Relaxed surfaces of K2Pt2In (P-3m1)

Miller indices refer to the conventional cell with roughly a = 4.6 Å, c = 9.8 Å. A slab's termination, or an adsorbate's site, needn't be the most stable one. Unless it was free, the lattice is the bulk crystal's, which may come from another functional.

A (0001) slab (1 In, 2 K and 2 Pt atoms), relaxed in RPBE:
5
Lattice="4.6272 0 0 -2.3136 4.0073 0 0 0 21.1727" pbc="T T F"
K 2.314 1.336 7.823
Pt 0 2.672 10.11
In 0 0 10.586
Pt 2.314 1.336 11.063
K 0 2.672 13.35

A (0001) slab with O added as an adsorbate (3 In, 6 K, 1 O and 6 Pt atoms), relaxed in RPBE with the first 9 atoms held:
16
Lattice="0 8.0146 0 -6.9408 4.0073 0 0 0 21.1727" pbc="T T F"
K -2.314 1.336 6.573
K -4.627 5.343 6.573
K 0 5.343 6.573
Pt -4.627 2.672 8.86
Pt 0 2.672 8.86
Pt -2.314 6.679 8.86
In 0 0 9.336
In -2.314 4.007 9.336
In -4.627 8.015 9.336
Pt -4.627 5.343 9.738
Pt 0 5.343 9.738
Pt -2.314 1.336 10.157
O -2.314 1.335 12.207
K -4.556 2.63 12.213
K -0.072 2.63 12.213
K -2.314 6.761 12.213

A (0001) slab with O added as an adsorbate (3 In, 6 K, 1 O and 6 Pt atoms), relaxed in RPBE with the first 9 atoms held:
16
Lattice="0 8.0146 0 -6.9408 4.0073 0 0 0 21.1727" pbc="T T F"
K -2.314 1.336 6.573
K -4.627 5.343 6.573
K 0 5.343 6.573
Pt -4.627 2.672 8.86
Pt 0 2.672 8.86
Pt -2.314 6.679 8.86
In 0 0 9.336
In -2.314 4.007 9.336
In -4.627 8.015 9.336
Pt -0.004 5.327 9.664
Pt -4.615 5.355 9.664
Pt -2.423 1.399 10.08
O -0.956 0.552 11.347
K -4.961 2.864 12.056
K -2.329 6.607 12.122
K -6.886 6.728 12.122

A (0001) slab with CO added as an adsorbate (1 C, 3 In, 6 K, 1 O and 6 Pt atoms), relaxed in RPBE with the first 9 atoms held:
17
Lattice="0 8.0146 0 -6.9408 4.0073 0 0 0 21.1727" pbc="T T F"
K -2.314 1.336 6.573
K -4.627 5.343 6.573
K 0 5.343 6.573
Pt -4.627 2.672 8.86
Pt 0 2.672 8.86
Pt -2.314 6.679 8.86
In 0 0 9.336
In -2.314 4.007 9.336
In -4.627 8.015 9.336
Pt -4.627 5.343 9.783
Pt 0 5.343 9.783
Pt -2.314 1.336 10.395
K -4.944 2.853 12.156
K -2.314 6.313 12.156
K -6.627 6.86 12.156
C -2.317 9.348 12.229
O -2.323 9.345 13.433

A (0001) slab (3 In, 6 K and 6 Pt atoms), relaxed in RPBE with the first 9 atoms held:
15
Lattice="0 8.0146 0 -6.9408 4.0073 0 0 0 21.1727" pbc="T T F"
K -2.314 1.336 6.573
K -4.627 5.343 6.573
K 0 5.343 6.573
Pt -4.627 2.672 8.86
Pt 0 2.672 8.86
Pt -2.314 6.679 8.86
In 0 0 9.336
In -2.314 4.007 9.336
In -4.627 8.015 9.336
Pt -2.314 1.336 9.737
Pt -4.627 5.343 9.734
Pt 0 5.343 9.734
K -4.63 2.673 12.088
K -6.937 6.681 12.088
K -2.314 6.676 12.088
